Relaxed structures: Pm-3m Pd3Sn(111) on C2/m In2Ge2O7(110)

3 cells of Pd3Sn(111) on 3 of In2Ge2O7(110), with [10-1] along [1-10]; the film is strained by +2.2% and −4.0% in the plane and +1.0% along its normal. The learned potential PET-MAD placed the film on the substrate, for up to three pairs of terminations. DFT then relaxed up to 6 Å on each side of the interface, with the rest of the substrate held and the rest of the film rigid, and the same atoms of each slab alone.

The interface (24 Ge, 24 In, 84 O, 45 Pd and 15 Sn atoms), relaxed in r2SCAN+rVV10:
192
Lattice="-0.714 5.485 0 -14.8155 0 0 0 0 44.8" pbc="T T F"
O -14.989 2.613 6.607
O -10.051 2.613 6.607
O -5.112 2.613 6.607
O -11.846 0.142 6.866
O -6.907 0.142 6.866
O -1.969 0.142 6.866
In -13.558 3.894 7.388
In -8.619 3.894 7.388
In -3.681 3.894 7.388
Ge -11.021 1.515 7.587
Ge -6.083 1.515 7.587
Ge -1.144 1.515 7.587
O -12.19 2.593 8.412
O -7.251 2.593 8.412
O -2.313 2.593 8.412
O -14.847 0.961 8.823
O -9.908 0.961 8.823
O -4.97 0.961 8.823
O -14.202 4.074 9.36
O -9.264 4.074 9.36
O -4.325 4.074 9.36
Ge -15.125 5.358 10.111
Ge -10.187 5.358 10.111
Ge -5.248 5.358 10.111
In -12.749 2.867 10.483
In -7.81 2.867 10.483
In -2.872 2.867 10.483
O -11.592 4.682 10.91
O -6.653 4.682 10.91
O -1.715 4.682 10.91
O -13.474 0.969 11.11
O -8.535 0.969 11.11
O -3.597 0.969 11.11
O -11.312 2.071 11.995
O -6.374 2.071 11.995
O -1.435 2.071 11.995
O -13.949 3.906 11.979
O -9.011 3.906 11.979
O -4.072 3.906 11.979
In -12.019 0.142 12.521
In -7.081 0.142 12.521
In -2.142 0.142 12.521
Ge -10.341 3.225 12.897
Ge -5.402 3.225 12.897
Ge -0.464 3.225 12.897
O -11.312 4.422 13.74
O -6.374 4.422 13.74
O -1.435 4.422 13.74
O -14.488 2.309 14.13
O -9.55 2.309 14.13
O -4.611 2.309 14.13
O -12.726 0.197 14.52
O -7.787 0.197 14.52
O -2.849 0.197 14.52
Ge -13.697 1.394 15.363
Ge -8.759 1.394 15.363
Ge -3.82 1.394 15.363
In -12.019 4.477 15.739
In -7.081 4.477 15.739
In -2.142 4.477 15.739
O -10.089 0.713 16.281
O -5.151 0.713 16.281
O -0.212 0.713 16.281
O -12.726 2.547 16.265
O -7.787 2.547 16.265
O -2.849 2.547 16.265
O -12.521 0.009 17.229
O -7.582 0.009 17.229
O -2.644 0.009 17.229
O -10.598 3.659 17.245
O -5.66 3.659 17.245
O -0.721 3.659 17.245
In -11.305 1.73 17.771
In -6.367 1.73 17.771
In -1.428 1.73 17.771
Ge -14.565 4.813 18.147
Ge -9.627 4.813 18.147
Ge -4.688 4.813 18.147
O -14.823 0.525 18.99
O -9.884 0.525 18.99
O -4.946 0.525 18.99
O -13.774 3.897 19.38
O -8.836 3.897 19.38
O -3.897 3.897 19.38
O -12.012 1.784 19.77
O -7.073 1.784 19.77
O -2.135 1.784 19.77
Ge -12.983 2.982 20.613
Ge -8.045 2.982 20.613
Ge -3.106 2.982 20.613
In -10.591 0.58 20.989
In -5.652 0.58 20.989
In -0.714 0.58 20.989
O -14.313 2.301 21.531
O -9.375 2.301 21.531
O -4.437 2.301 21.531
O -12.012 4.135 21.515
O -7.073 4.135 21.515
O -2.135 4.135 21.515
O -9.861 5.252 22.348
O -14.804 5.278 22.414
O -1.891 1.569 22.546
O -4.947 5.279 22.469
O -11.753 1.535 22.597
O -6.814 1.54 22.587
In -10.511 3.329 22.993
In -5.642 3.343 23.048
In -0.67 3.348 22.965
Ge -8.212 0.839 23.385
Ge -13.172 0.914 23.414
Ge -3.316 0.984 23.385
O -9.149 2.036 24.248
O -14.13 2.143 24.222
O -4.199 2.221 24.254
O -8.451 5.035 24.463
O -2.792 0.017 24.74
O -13.462 5.274 24.693
O -1.349 3.614 24.947
O -11.225 3.447 24.958
O -6.21 3.506 25.084
Ge -12.269 4.615 25.753
Ge -7.398 4.594 25.774
Ge -2.324 4.817 25.769
In -9.93 2.268 26.231
In -14.915 2.442 26.201
In -4.88 2.307 26.346
O -10.582 0.281 26.601
O -5.962 0.455 26.592
O -0.569 0.461 26.611
O -13.224 3.547 26.802
O -8.424 3.619 26.808
O -3.311 3.883 26.869
Pd -0.813 3.461 28.799
Pd -5.361 0.038 28.883
Pd -0.668 0.714 28.906
Pd -3.179 1.808 28.901
Pd -10.492 1.973 28.92
Pd -5.732 2.789 28.925
Sn -12.981 2.964 28.915
Sn -3.553 4.55 28.886
Pd -10.88 4.743 28.923
Pd -12.799 0.227 29.01
Sn -7.911 1.034 28.981
Pd -8.284 3.781 28.961
Pd -9.506 0.693 31.244
Pd -2.122 0.693 31.247
Sn -4.707 1.549 31.194
Pd -14.675 2.435 31.163
Pd -7.304 2.526 31.248
Pd -2.446 3.445 31.17
Sn -9.89 3.453 31.199
Pd -5.059 4.308 31.228
Pd -12.482 4.354 31.233
Sn -15.078 5.194 31.219
Pd -7.64 5.253 31.223
Pd -12.069 1.616 31.264
Sn -11.109 0.336 33.529
Pd -3.701 0.336 33.529
Pd -13.697 1.25 33.529
Pd -6.289 1.25 33.529
Pd -8.877 2.165 33.529
Sn -1.47 2.165 33.529
Pd -11.466 3.079 33.529
Pd -4.058 3.079 33.529
Pd -14.054 3.993 33.529
Sn -6.646 3.993 33.529
Pd -9.234 4.907 33.529
Pd -1.827 4.907 33.529
Pd -5.276 0.005 35.829
Pd -0.464 0.905 35.829
Pd -10.452 1.833 35.829
Pd -3.065 1.825 35.831
Pd -5.641 2.734 35.829
Pd -8.242 3.653 35.831
Pd -0.813 3.661 35.829
Pd -10.817 4.562 35.829
Pd -13.418 5.481 35.831
Sn -7.869 0.911 35.854
Sn -13.046 2.739 35.854
Sn -3.407 4.567 35.854
Pd -9.447 0.571 38.098
Pd -2.051 0.568 38.098
Pd -12.038 1.485 38.094
Pd -14.624 2.4 38.098
Pd -7.228 2.396 38.098
Pd -2.399 3.314 38.094
Pd -12.404 4.224 38.098
Pd -4.985 4.228 38.098
Pd -7.575 5.142 38.094
Sn -4.638 1.487 38.217
Sn -9.815 3.316 38.217
Sn -14.991 5.144 38.217

The strained slab of Pm-3m Pd3Sn(111) alone (45 Pd and 15 Sn atoms), relaxed in r2SCAN+rVV10:
60
Lattice="-0.714 5.485 0 -14.8155 0 0 0 0 22.4" pbc="T T F"
Pd -12.758 0.073 6.617
Pd -5.34 0.065 6.611
Sn -7.93 0.986 6.578
Pd -0.533 0.989 6.619
Pd -10.52 1.901 6.615
Pd -3.119 1.902 6.618
Sn -13.107 2.814 6.577
Pd -5.713 2.807 6.621
Pd -8.296 3.731 6.618
Pd -0.881 3.73 6.615
Pd -10.886 4.645 6.619
Sn -3.467 4.642 6.577
Pd -9.515 0.64 8.893
Pd -2.112 0.637 8.895
Pd -12.104 1.549 8.898
Sn -4.699 1.552 8.883
Pd -14.691 2.468 8.893
Pd -7.29 2.471 8.898
Sn -9.875 3.383 8.884
Pd -2.464 3.377 8.898
Pd -12.465 4.294 8.895
Pd -5.052 4.295 8.892
Sn -15.051 5.21 8.883
Pd -7.639 5.211 8.895
Sn -11.107 0.3 11.199
Pd -3.699 0.3 11.199
Pd -13.695 1.214 11.199
Pd -6.287 1.214 11.199
Pd -8.875 2.128 11.199
Sn -1.468 2.128 11.199
Pd -11.464 3.043 11.199
Pd -4.056 3.043 11.199
Pd -14.052 3.957 11.199
Sn -6.644 3.957 11.199
Pd -9.232 4.871 11.199
Pd -1.825 4.871 11.199
Sn -7.867 0.875 13.523
Pd -0.462 0.869 13.499
Pd -10.45 1.797 13.498
Pd -3.063 1.788 13.5
Sn -13.044 2.703 13.523
Pd -5.639 2.697 13.499
Pd -8.24 3.617 13.5
Pd -0.811 3.625 13.498
Pd -10.815 4.526 13.499
Sn -3.405 4.531 13.523
Pd -13.416 5.445 13.5
Pd -5.988 5.453 13.498
Pd -9.445 0.535 15.767
Pd -2.049 0.532 15.767
Pd -12.036 1.449 15.764
Pd -14.622 2.364 15.767
Pd -7.226 2.36 15.767
Pd -2.397 3.278 15.764
Pd -12.402 4.188 15.767
Pd -4.983 4.192 15.767
Pd -7.573 5.106 15.764
Sn -4.636 1.451 15.887
Sn -9.813 3.279 15.887
Sn -14.989 5.108 15.887
